Relaxed structures from a DFT study of N on O's site in amorphous In-Ga-Zn oxide (In:Ga:Zn = 3:1:1)

They can include metastable forms and reference structures, such as a clean host or a free molecule. Learned potentials proposed many of the starting structures, and made any amorphous part.

A periodic cell (Ga14In42NO97Zn14, charge +1), relaxed in r2SCAN:
168
Lattice="13.0419 0 0 0 13.0419 0 0 0 13.0419" pbc="T T T"
O 0.003 11.995 0.082
In 7.979 12.577 0.084
O 3.068 4.247 0.185
O 1.694 6.96 0.247
In 6.884 9.666 0.363
O 9.999 12.191 0.391
O 9.09 9.482 0.702
O 11.38 1.483 0.766
In 5.065 4.452 0.785
O 5.027 6.569 0.823
O 7.567 4.437 0.898
In 3.38 8.142 0.924
O 11.294 4.563 1.023
In 12.93 6.07 0.962
O 6.221 11.649 0.974
O 5.697 2.451 1.106
O 1.438 2.276 1.264
Ga 9.456 4.843 1.331
In 1.448 10.91 1.385
O 8.136 0.989 1.736
In 12.543 2.948 1.688
O 3.938 0.499 1.816
Ga 7.471 2.779 1.925
In 6.925 6.841 1.895
O 9.13 6.559 2.029
In 10.03 10.728 2.034
Zn 2.364 3.916 2.09
O 3.35 10.147 2.094
O 6.637 8.855 2.36
Zn 2.126 0.964 2.454
In 10.124 1.21 2.519
O 9.295 3.35 2.502
O 0.622 4.621 2.494
In 4.769 11.706 2.459
O 12.83 10.311 2.566
O 4.117 4.213 2.737
O 12.732 7.142 2.802
O 3.201 7.4 2.845
O 1.529 12.324 2.9
In 4.762 2.04 3.171
O 10.896 12.364 3.187
O 8.329 11.381 3.308
Zn 7.471 0.185 3.54
O 11.676 2.338 3.534
O 10.335 9.24 3.52
O 6.678 2.703 3.623
O 6.309 5.862 3.628
Zn 9.705 7.442 3.58
O 5.601 0.107 3.837
O 2.845 1.988 3.945
Ga 0.052 5.708 3.885
In 12.346 8.88 3.889
In 3.56 9.133 3.927
In 12.83 12.027 3.882
In 4.196 5.936 4.01
In 7.148 9.833 4.145
Zn 10.324 3.754 4.312
O 5.106 10.532 4.263
O 9.039 0.829 4.557
O 11.463 5.33 4.636
In 6.657 4.244 5.012
O 1.522 5.761 5.043
In 9.777 11.89 5.1
O 1.972 9.686 5.191
Zn 12.387 1.938 5.321
O 8.7 4.025 5.381
O 3.767 7.545 5.408
O 9.535 7.367 5.505
Zn 5.011 12.118 5.469
O 0.379 0.238 5.562
O 4.669 4.566 5.576
O 6.728 8.418 5.629
O 11.761 11.201 5.613
O 12.758 7.965 5.662
In 2.34 1.322 5.843
O 8.412 10.531 5.914
O 0.897 2.826 6.002
O 3.173 12.481 5.962
In 1.766 7.705 6.072
Zn 8.643 5.797 6.18
O 10.88 2.615 6.284
In 8.91 1.837 6.433
Ga 1.174 4.545 6.393
In 11.351 6.649 6.374
Zn 5.05 8.518 6.467
Zn 8.436 8.701 6.538
Ga 2.602 10.849 6.522
O 6.262 12.833 6.686
O 4.016 2.12 6.904
O 6.923 2.535 6.894
Ga 12.826 12.06 6.883
O 6.985 5.587 7.098
O 4.222 10.223 7.147
Ga 4.126 3.978 7.209
O 9.351 12.873 7.194
O 12.725 5.245 7.252
Zn 7.696 11.72 7.295
Ga 5.6 1.308 7.402
O 9.988 5.527 7.623
O 1.108 10.971 7.596
O 2.428 4.478 7.717
In 11.113 3.743 7.999
O 1.684 7.396 8.084
O 4.606 7.775 8.275
O 12.189 12.993 8.316
In 7.337 3.968 8.43
O 8.284 8.126 8.362
O 9.237 2.784 8.565
O 5.191 4.212 8.687
In 6.469 6.945 8.65
O 11.44 7.657 8.652
O 1.706 1.3 8.851
O 6.891 10.916 8.878
Zn 1.624 3.228 9.033
In 0.052 6.338 9.061
In 4.926 9.909 9.123
In 10.29 12.548 9.14
O 5.27 1.015 9.21
In 9.576 6.711 9.296
O 10.012 10.491 9.27
O 12.693 3.323 9.433
Ga 2.977 7.609 9.423
Zn 1.276 10.335 9.449
In 3.33 0.305 9.804
Ga 0.184 0.522 9.811
O 7.832 5.663 9.844
Ga 11.176 9.175 9.769
N 11.926 4.649 9.858
O 2.954 9.42 9.954
O 8.575 0.272 10.082
In 8.148 9.624 10.078
O 6.303 8.462 10.228
Ga 8.743 2.068 10.267
O 7.097 2.976 10.333
O 1.48 12.122 10.265
In 6.536 12.517 10.272
O 12.794 9.597 10.439
O 4.526 11.636 10.374
In 4.851 3.289 10.523
O 2.667 3.873 10.541
O 1.234 7.011 10.587
O 11.539 0.143 10.815
O 3.847 6.682 10.778
O 9.791 8.263 10.786
O 0.775 1.216 11.549
O 3.787 1.659 11.5
O 9.53 3.047 11.595
In 7.836 4.518 11.736
O 7.519 10.902 11.674
O 5.715 4.808 11.795
In 2.308 5.604 11.764
In 5.577 7.184 11.83
Zn 3.581 10.432 11.829
In 11.292 4.245 11.856
O 6.606 0.615 12.012
In 0.485 8.402 12.016
Ga 1.381 12.581 12.083
In 1.899 2.76 12.252
O 9.577 5.591 12.418
O 0.356 4.393 12.494
O 4.809 9.101 12.681
Ga 11.512 13.036 12.691
O 3.006 12.138 12.778
O 7.412 7.544 12.867
O 11.842 7.489 12.857
In 9.672 7.686 12.903
O 1.93 9.601 12.859
In 4.829 0.652 13.034

A periodic cell (Ga14In42NO97Zn14, charge +1), relaxed in HSE06:
168
Lattice="13.0419 0 0 0 13.0419 0 0 0 13.0419" pbc="T T T"
O 0.002 11.977 0.075
In 7.963 12.558 0.095
O 3.074 4.255 0.154
O 1.699 6.977 0.254
In 6.921 9.638 0.378
O 9.976 12.178 0.408
O 9.116 9.466 0.698
O 11.382 1.443 0.801
In 5.053 4.473 0.783
O 5.044 6.573 0.828
O 7.596 4.405 0.866
In 12.931 6.059 0.944
In 3.373 8.162 0.929
O 11.298 4.53 0.985
O 6.311 11.571 1.042
O 5.684 2.479 1.092
O 1.421 2.302 1.234
Ga 9.464 4.826 1.315
In 1.429 10.917 1.405
O 8.14 0.986 1.738
In 12.524 2.925 1.702
O 3.963 0.492 1.788
Ga 7.482 2.774 1.905
In 6.936 6.836 1.888
O 9.123 6.529 2.028
Zn 2.357 3.929 2.059
O 3.333 10.185 2.113
In 9.973 10.724 2.06
Zn 2.148 0.984 2.408
O 6.718 8.831 2.381
In 4.795 11.701 2.426
In 10.122 1.187 2.532
O 9.301 3.344 2.498
O 0.604 4.606 2.474
O 4.104 4.237 2.725
O 12.906 10.289 2.651
O 12.735 7.108 2.786
O 3.251 7.43 2.841
O 1.429 12.396 2.835
In 4.775 2.037 3.142
O 10.88 12.338 3.197
O 8.329 11.37 3.352
Zn 7.478 0.181 3.549
O 11.661 2.322 3.541
O 10.352 9.213 3.488
O 6.673 2.707 3.593
O 6.32 5.853 3.611
Zn 9.673 7.438 3.575
O 5.6 0.106 3.799
O 2.876 1.977 3.911
Ga 0.051 5.681 3.871
In 12.338 8.826 3.865
In 3.544 9.151 3.934
In 12.81 12.018 3.904
In 4.225 5.948 4
In 7.133 9.834 4.164
O 5.104 10.527 4.237
Zn 10.302 3.746 4.305
O 9.044 0.823 4.583
O 11.47 5.305 4.63
In 6.668 4.236 4.975
O 1.499 5.756 5.043
In 9.771 11.898 5.129
O 1.988 9.662 5.226
Zn 12.377 1.946 5.338
O 8.683 4.032 5.385
O 3.756 7.535 5.395
Zn 4.995 12.131 5.43
O 9.537 7.347 5.504
O 0.376 0.24 5.568
O 4.706 4.571 5.565
O 6.721 8.438 5.647
O 11.741 11.241 5.642
O 12.754 7.949 5.652
In 2.348 1.312 5.789
O 0.921 2.825 5.942
O 8.425 10.53 5.927
O 3.152 12.464 5.916
In 1.762 7.686 6.072
Zn 8.636 5.788 6.212
O 10.872 2.616 6.317
In 11.36 6.619 6.343
Ga 1.166 4.534 6.387
In 8.914 1.825 6.463
Zn 5.028 8.507 6.472
Zn 8.446 8.697 6.532
Ga 2.602 10.848 6.537
O 6.273 12.824 6.63
O 4.033 2.087 6.852
O 6.939 2.511 6.918
Ga 12.825 12.081 6.902
O 6.987 5.595 7.145
Ga 4.132 3.938 7.17
O 4.214 10.222 7.166
O 9.343 12.88 7.231
O 12.729 5.243 7.255
Zn 7.683 11.717 7.298
Ga 5.609 1.278 7.388
O 10.012 5.553 7.627
O 1.109 10.989 7.603
O 2.439 4.432 7.681
In 11.093 3.758 8.016
O 1.702 7.352 8.078
O 4.628 7.779 8.292
O 12.183 12.991 8.344
In 7.307 3.96 8.44
O 8.288 8.144 8.37
O 9.222 2.81 8.575
O 5.169 4.156 8.669
In 6.493 6.97 8.665
O 11.442 7.663 8.692
O 1.719 1.294 8.885
O 6.887 10.916 8.893
Zn 1.626 3.223 9.025
In 0.044 6.347 9.062
In 4.922 9.912 9.129
O 5.275 0.923 9.171
In 10.285 12.552 9.173
In 9.573 6.735 9.287
O 10.012 10.503 9.312
O 12.69 3.346 9.427
Ga 2.984 7.611 9.42
Zn 1.272 10.345 9.461
In 3.342 0.304 9.817
Ga 0.192 0.513 9.827
N 11.953 4.638 9.846
O 7.848 5.672 9.843
Ga 11.173 9.181 9.798
O 2.954 9.415 9.944
O 8.57 0.292 10.101
In 8.146 9.635 10.091
O 6.307 8.465 10.24
Ga 8.725 2.088 10.268
O 7.078 2.992 10.348
O 1.484 12.127 10.279
In 6.531 12.507 10.281
O 4.523 11.621 10.379
In 4.807 3.387 10.541
O 2.64 3.915 10.536
O 12.791 9.602 10.459
O 1.222 7.031 10.584
O 11.541 0.131 10.838
O 3.843 6.691 10.787
O 9.78 8.266 10.792
O 3.792 1.716 11.456
O 0.781 1.222 11.556
O 9.533 3.078 11.574
In 7.842 4.534 11.724
O 7.525 10.891 11.683
In 11.287 4.278 11.83
O 5.723 4.841 11.801
In 2.291 5.635 11.764
In 5.567 7.207 11.842
Zn 3.59 10.451 11.844
O 6.569 0.561 12.039
In 0.492 8.413 12.024
Ga 1.375 12.587 12.092
In 1.861 2.8 12.227
O 9.586 5.606 12.412
O 0.362 4.448 12.46
O 4.805 9.103 12.709
O 3.022 12.184 12.744
Ga 11.499 13.007 12.71
O 7.411 7.545 12.869
O 11.856 7.494 12.862
In 9.687 7.684 12.896
O 1.922 9.619 12.881
In 4.789 0.733 13.002

A periodic cell (Ga14In42NO97Zn14, net moment 1 μB), relaxed in r2SCAN:
168
Lattice="13.0419 0 0 0 13.0419 0 0 0 13.0419" pbc="T T T"
In 4.799 0.673 0.02
In 7.95 12.578 0.1
O 3.062 4.229 0.154
O 1.679 6.911 0.223
In 6.86 9.665 0.37
O 9.969 12.204 0.389
O 9.076 9.475 0.723
O 11.364 1.482 0.764
In 5.062 4.44 0.79
O 5.007 6.562 0.817
O 7.505 4.44 0.943
In 3.34 8.14 0.908
O 11.294 4.569 1.032
In 12.915 6.056 0.955
O 6.211 11.642 0.995
O 5.67 2.436 1.147
O 1.43 2.273 1.251
In 1.463 11.004 1.303
Ga 9.437 4.859 1.355
In 12.532 2.942 1.675
O 3.911 0.496 1.842
O 8.119 0.992 1.755
In 6.911 6.843 1.891
Ga 7.452 2.784 1.962
Zn 2.347 3.942 2.031
In 10.023 10.731 2.034
O 9.096 6.555 2.095
O 3.338 10.176 2.086
O 6.619 8.857 2.375
Zn 2.123 1.029 2.537
In 10.119 1.204 2.52
O 9.291 3.35 2.501
O 0.619 4.617 2.49
O 12.864 10.312 2.53
In 4.764 11.713 2.478
O 4.079 4.205 2.738
O 12.703 7.103 2.792
O 3.163 7.404 2.833
O 1.459 12.386 2.838
In 4.743 2.046 3.233
O 10.893 12.352 3.183
O 8.324 11.367 3.327
O 11.686 2.324 3.523
O 10.35 9.242 3.524
Zn 7.475 0.17 3.552
O 6.27 5.883 3.618
Zn 9.674 7.465 3.62
O 6.656 2.733 3.657
O 5.608 0.11 3.849
In 12.368 8.868 3.834
Ga 0.072 5.702 3.901
In 3.567 9.141 3.9
In 12.832 12.005 3.886
In 4.161 5.93 4.003
O 2.858 1.939 4.065
In 7.147 9.819 4.172
Zn 10.366 3.735 4.338
O 5.11 10.534 4.279
O 9.047 0.82 4.551
O 11.543 5.267 4.729
In 6.68 4.311 5.015
O 1.547 5.752 5.06
In 9.78 11.88 5.108
O 1.985 9.699 5.164
Zn 12.415 1.922 5.305
O 8.713 3.998 5.359
O 3.78 7.56 5.384
O 9.557 7.327 5.537
Zn 5.005 12.135 5.479
O 0.394 0.227 5.574
O 4.695 4.607 5.586
O 12.793 7.91 5.584
O 11.762 11.201 5.611
O 6.753 8.408 5.663
O 8.439 10.499 5.932
In 2.328 1.321 6.016
O 0.883 2.852 6.027
O 3.179 12.473 6.004
In 1.785 7.727 6.05
Zn 8.743 5.719 6.245
O 10.9 2.599 6.259
In 8.939 1.84 6.429
Ga 1.19 4.565 6.434
In 11.386 6.652 6.416
Zn 5.062 8.493 6.479
Ga 2.608 10.833 6.526
Zn 8.469 8.666 6.582
O 6.272 12.807 6.703
O 4.11 2.133 6.86
Ga 12.832 12.049 6.893
O 6.987 2.508 6.953
O 7.042 5.553 7.1
Ga 4.178 3.978 7.209
O 4.213 10.182 7.167
O 9.345 12.875 7.185
Zn 7.711 11.695 7.306
Ga 5.649 1.297 7.427
O 12.784 5.24 7.409
O 10.097 5.417 7.645
O 1.085 10.902 7.555
O 2.481 4.468 7.714
In 11.254 3.642 8.03
O 1.704 7.451 8.067
O 4.648 7.726 8.274
O 12.175 12.981 8.306
O 11.42 7.844 8.405
O 8.357 8.056 8.4
In 7.389 3.954 8.466
O 1.828 1.261 8.639
O 9.319 2.782 8.611
O 5.233 4.191 8.696
In 6.533 6.928 8.66
O 6.901 10.896 8.887
Zn 1.618 3.196 8.973
In 13.026 6.571 9.058
In 4.942 9.894 9.139
In 10.278 12.585 9.136
O 5.275 1.01 9.228
O 12.694 2.807 9.272
O 9.978 10.541 9.255
In 9.693 6.612 9.391
Ga 3.013 7.592 9.405
Zn 1.29 10.321 9.421
Ga 0.031 0.959 9.649
Ga 11.152 9.218 9.669
In 3.313 0.262 9.76
O 7.834 5.648 9.867
O 2.98 9.392 9.954
O 8.545 0.275 10.085
N 11.42 5.527 10.144
In 8.161 9.604 10.089
O 6.312 8.454 10.234
O 1.581 12.076 10.174
Ga 8.788 2.062 10.29
In 6.533 12.506 10.292
O 7.13 2.954 10.361
O 12.798 9.52 10.367
O 4.548 11.616 10.399
In 4.862 3.235 10.507
O 2.642 3.828 10.507
O 1.263 7.013 10.573
O 11.438 0.312 10.789
O 3.857 6.646 10.763
O 9.827 8.32 10.784
O 0.806 1.225 11.4
O 3.776 1.629 11.496
O 9.547 3.072 11.616
In 2.302 5.57 11.72
O 7.513 10.893 11.688
In 7.813 4.516 11.76
O 5.693 4.766 11.798
In 5.56 7.185 11.83
Zn 3.541 10.445 11.817
In 11.272 4.275 11.851
Ga 1.289 12.548 11.913
O 6.574 0.61 12.037
In 0.465 8.387 12.003
In 1.899 2.723 12.232
O 0.32 4.359 12.427
O 9.499 5.595 12.535
Ga 11.454 0.023 12.641
O 4.782 9.1 12.678
O 2.864 12.122 12.793
O 11.83 7.491 12.87
O 7.392 7.561 12.869
In 9.665 7.703 12.882
O 1.908 9.563 12.865
O 12.973 11.991 13

A periodic cell (Ga14In42NO97Zn14, net moment 1 μB), relaxed in HSE06:
168
Lattice="13.0419 0 0 0 13.0419 0 0 0 13.0419" pbc="T T T"
In 4.76 0.781 0.003
O 3.09 4.248 0.102
In 7.93 12.574 0.094
O 1.666 6.915 0.245
In 6.89 9.637 0.372
O 9.929 12.202 0.404
O 9.087 9.458 0.698
O 11.364 1.445 0.77
In 5.064 4.469 0.797
O 5.027 6.571 0.834
O 7.534 4.398 0.914
In 12.896 6.043 0.949
In 3.313 8.162 0.91
O 11.301 4.523 1.002
O 5.65 2.465 1.149
O 6.318 11.566 1.054
O 1.45 2.342 1.205
Ga 9.446 4.841 1.347
In 1.471 11.084 1.296
In 12.537 2.894 1.683
O 3.93 0.474 1.819
O 8.125 0.991 1.763
In 6.931 6.849 1.892
Ga 7.475 2.779 1.958
Zn 2.342 4 1.968
O 9.09 6.519 2.108
O 3.311 10.29 2.137
In 9.898 10.732 2.057
O 6.704 8.843 2.397
Zn 2.159 1.066 2.505
In 10.133 1.161 2.513
O 9.304 3.341 2.503
O 0.596 4.603 2.475
In 4.833 11.711 2.453
O 0.997 12.707 2.474
O 4.058 4.238 2.728
O 12.651 7.053 2.795
O 3.207 7.459 2.827
O 0.177 10.267 2.78
In 4.76 2.051 3.212
O 10.862 12.285 3.181
O 10.414 9.221 3.448
O 8.299 11.347 3.384
O 11.675 2.294 3.517
Zn 7.49 0.173 3.57
O 6.653 2.747 3.637
O 6.281 5.879 3.603
Zn 9.701 7.458 3.607
O 5.616 0.117 3.816
In 12.393 8.817 3.832
Ga 0.056 5.662 3.898
In 3.522 9.185 3.908
In 12.818 12.009 3.896
In 4.192 5.954 3.99
O 2.906 1.891 4.051
In 7.124 9.801 4.209
Zn 10.347 3.711 4.333
O 5.111 10.525 4.268
O 9.064 0.806 4.572
O 11.548 5.226 4.754
In 6.693 4.318 4.988
O 1.523 5.741 5.059
In 9.778 11.88 5.14
O 2.02 9.666 5.249
Zn 12.417 1.918 5.303
O 8.697 3.995 5.367
O 3.777 7.552 5.365
Zn 4.994 12.147 5.445
O 9.575 7.311 5.53
O 0.414 0.214 5.566
O 4.726 4.607 5.571
O 12.802 7.887 5.595
O 11.746 11.248 5.639
O 6.748 8.416 5.703
O 8.46 10.486 5.949
In 2.345 1.309 5.989
O 0.907 2.838 5.985
O 3.161 12.449 5.953
In 1.794 7.694 6.062
O 10.893 2.578 6.269
Zn 8.751 5.708 6.267
Ga 1.182 4.548 6.427
In 11.4 6.633 6.413
In 8.939 1.822 6.452
Zn 5.034 8.487 6.49
Zn 8.488 8.652 6.584
Ga 2.623 10.83 6.574
O 6.295 12.802 6.638
O 4.126 2.102 6.834
Ga 12.838 12.067 6.908
O 7 2.479 6.984
O 7.052 5.553 7.133
Ga 4.188 3.944 7.173
O 4.225 10.19 7.212
O 9.333 12.875 7.218
Zn 7.696 11.682 7.308
Ga 5.661 1.26 7.418
O 12.795 5.23 7.424
O 10.122 5.424 7.649
O 1.089 10.926 7.574
O 2.494 4.428 7.673
In 11.24 3.637 8.018
O 1.73 7.401 8.072
O 4.674 7.719 8.295
O 12.166 12.985 8.322
O 11.432 7.846 8.416
O 8.371 8.059 8.414
In 7.363 3.943 8.476
O 9.308 2.797 8.611
O 1.83 1.258 8.665
O 5.214 4.149 8.682
In 6.562 6.944 8.669
O 6.9 10.89 8.903
Zn 1.623 3.19 8.953
In 13.03 6.578 9.061
O 5.277 0.898 9.186
O 12.682 2.819 9.249
In 4.948 9.892 9.169
In 10.267 12.586 9.159
O 9.983 10.547 9.29
In 9.699 6.614 9.387
Ga 3.03 7.59 9.408
Zn 1.289 10.32 9.435
Ga 0.013 0.988 9.643
Ga 11.154 9.216 9.68
In 3.323 0.26 9.77
O 7.847 5.647 9.863
O 2.986 9.381 9.953
O 8.532 0.289 10.106
In 8.165 9.609 10.098
N 11.422 5.554 10.155
O 1.626 12.066 10.175
Ga 8.771 2.077 10.285
O 6.319 8.45 10.251
In 6.525 12.491 10.303
O 7.11 2.967 10.374
O 12.795 9.516 10.381
O 4.55 11.596 10.432
In 4.803 3.357 10.532
O 2.611 3.873 10.496
O 1.241 7.039 10.585
O 11.412 0.33 10.793
O 3.847 6.65 10.784
O 9.825 8.314 10.782
O 0.798 1.229 11.388
O 3.777 1.689 11.456
O 9.551 3.1 11.588
In 2.268 5.602 11.724
O 7.516 10.883 11.688
In 11.265 4.294 11.843
In 7.824 4.525 11.75
O 5.71 4.806 11.809
In 5.547 7.203 11.85
Zn 3.529 10.467 11.836
Ga 1.243 12.541 11.887
In 0.46 8.405 12.023
O 6.525 0.566 12.063
In 1.863 2.759 12.197
O 0.321 4.404 12.386
O 9.505 5.606 12.541
Ga 11.43 13.03 12.639
O 4.769 9.103 12.716
O 2.811 12.148 12.788
O 11.838 7.506 12.893
O 7.389 7.558 12.872
In 9.68 7.7 12.866
O 1.899 9.566 12.912
O 12.912 11.898 12.896

A periodic cell (Ga14In42NO97Zn14, charge -1), relaxed in r2SCAN:
168
Lattice="13.0419 0 0 0 13.0419 0 0 0 13.0419" pbc="T T T"
O 3.096 4.261 0.102
In 7.924 12.589 0.092
O 1.675 6.95 0.235
In 6.868 9.64 0.362
O 9.933 12.193 0.402
O 9.057 9.476 0.703
O 11.383 1.435 0.814
In 5.074 4.463 0.797
O 5.007 6.583 0.834
O 7.485 4.452 0.94
In 3.325 8.161 0.909
O 11.319 4.532 0.995
In 12.913 6.067 0.958
O 6.268 11.588 1.015
O 5.648 2.44 1.136
O 1.465 2.357 1.224
Ga 9.461 4.84 1.331
In 1.469 11.095 1.305
In 12.546 2.907 1.72
O 3.893 0.464 1.843
O 8.112 0.98 1.771
Ga 7.457 2.778 1.94
In 6.941 6.831 1.886
Zn 2.354 4.006 1.979
O 9.136 6.546 2.065
O 3.307 10.291 2.133
In 9.906 10.745 2.057
O 6.673 8.84 2.392
O 0.94 12.772 2.409
In 10.121 1.192 2.547
O 9.291 3.336 2.459
O 0.614 4.63 2.482
In 4.838 11.715 2.483
Zn 2.14 1.091 2.573
O 4.072 4.23 2.731
O 12.726 7.132 2.796
O 3.175 7.451 2.833
O 0.17 10.309 2.783
In 4.75 2.046 3.241
O 10.865 12.307 3.192
O 10.424 9.243 3.445
O 8.288 11.371 3.385
Zn 7.491 0.216 3.619
O 11.662 2.331 3.575
O 6.667 2.722 3.636
O 6.29 5.88 3.606
Zn 9.757 7.454 3.58
O 5.622 0.115 3.84
Ga 0.091 5.723 3.898
In 12.41 8.877 3.898
In 3.511 9.183 3.914
In 12.833 12.064 3.906
In 4.181 5.964 3.993
O 2.898 1.899 4.091
In 7.145 9.783 4.211
O 5.122 10.507 4.281
Zn 10.383 3.755 4.351
O 9.087 0.839 4.587
O 11.527 5.308 4.663
In 6.69 4.292 5.001
O 1.573 5.751 5.043
In 9.786 11.879 5.133
O 1.968 9.653 5.234
O 8.724 4.03 5.31
Zn 12.402 1.958 5.401
O 3.785 7.577 5.381
O 9.571 7.369 5.486
Zn 4.992 12.127 5.467
O 0.374 0.228 5.605
O 4.721 4.652 5.563
O 12.795 7.879 5.627
O 11.758 11.189 5.627
O 6.757 8.403 5.728
O 3.123 12.404 5.792
O 0.956 2.852 5.891
O 8.474 10.469 5.948
In 2.385 1.305 6.088
In 1.79 7.68 6.093
Zn 8.692 5.776 6.181
O 10.948 2.678 6.402
Ga 1.205 4.538 6.41
In 11.378 6.611 6.413
In 9.03 1.869 6.486
Zn 5.043 8.515 6.49
Ga 2.604 10.832 6.537
O 4.3 2.126 6.641
Zn 8.506 8.648 6.609
O 6.332 12.786 6.609
O 7.068 2.512 6.941
Ga 12.818 12.038 6.911
Ga 4.213 3.928 7.148
O 7.023 5.548 7.097
O 4.226 10.234 7.183
O 9.333 12.864 7.207
Zn 7.701 11.653 7.3
Ga 5.745 1.275 7.375
O 12.806 5.221 7.356
O 10.018 5.462 7.548
O 1.1 10.928 7.579
O 2.516 4.378 7.663
O 1.692 7.351 8.093
O 2.188 1.251 8.324
In 11.248 3.737 8.263
O 4.635 7.76 8.295
O 8.372 8.04 8.421
O 12.136 12.865 8.373
In 7.4 3.953 8.474
O 11.45 7.802 8.465
In 6.542 6.938 8.642
O 9.295 2.761 8.671
O 5.234 4.147 8.662
Zn 1.674 3.062 8.909
O 6.895 10.867 8.885
In 12.985 6.427 9.119
In 4.933 9.875 9.149
O 5.361 0.92 9.152
O 12.824 2.59 9.161
In 10.211 12.541 9.154
O 9.963 10.498 9.271
In 9.747 6.532 9.391
Ga 2.957 7.62 9.422
Zn 1.246 10.413 9.459
In 3.375 0.255 9.682
Ga 11.159 9.184 9.693
Ga 12.909 0.846 9.789
N 11.38 5.215 9.928
O 7.827 5.643 9.863
O 2.927 9.434 9.95
O 8.527 0.265 10.148
In 8.163 9.559 10.093
O 1.465 12.263 10.104
O 6.302 8.436 10.248
Ga 8.747 2.062 10.345
In 6.531 12.475 10.293
O 7.083 2.958 10.386
O 12.772 9.608 10.416
O 4.52 11.601 10.397
In 4.817 3.318 10.509
O 2.613 3.847 10.464
O 1.209 7.067 10.588
O 11.354 0.293 10.837
O 3.815 6.681 10.773
O 9.833 8.272 10.793
O 3.757 1.649 11.422
O 0.723 1.258 11.481
O 9.504 3.067 11.678
In 2.251 5.604 11.711
O 7.504 10.878 11.671
In 11.26 4.357 11.808
In 7.808 4.525 11.756
O 5.688 4.825 11.792
In 5.543 7.172 11.834
Zn 3.536 10.444 11.823
Ga 1.277 12.585 11.909
O 6.507 0.576 12.048
In 0.449 8.442 12.026
In 1.867 2.777 12.2
O 0.359 4.462 12.381
O 9.501 5.602 12.535
O 4.772 9.11 12.691
O 2.862 12.162 12.742
Ga 11.448 13.023 12.693
O 7.389 7.548 12.864
O 11.831 7.531 12.91
In 9.673 7.702 12.89
O 1.916 9.605 12.892
O 12.938 11.882 12.885
In 4.722 0.716 13.04
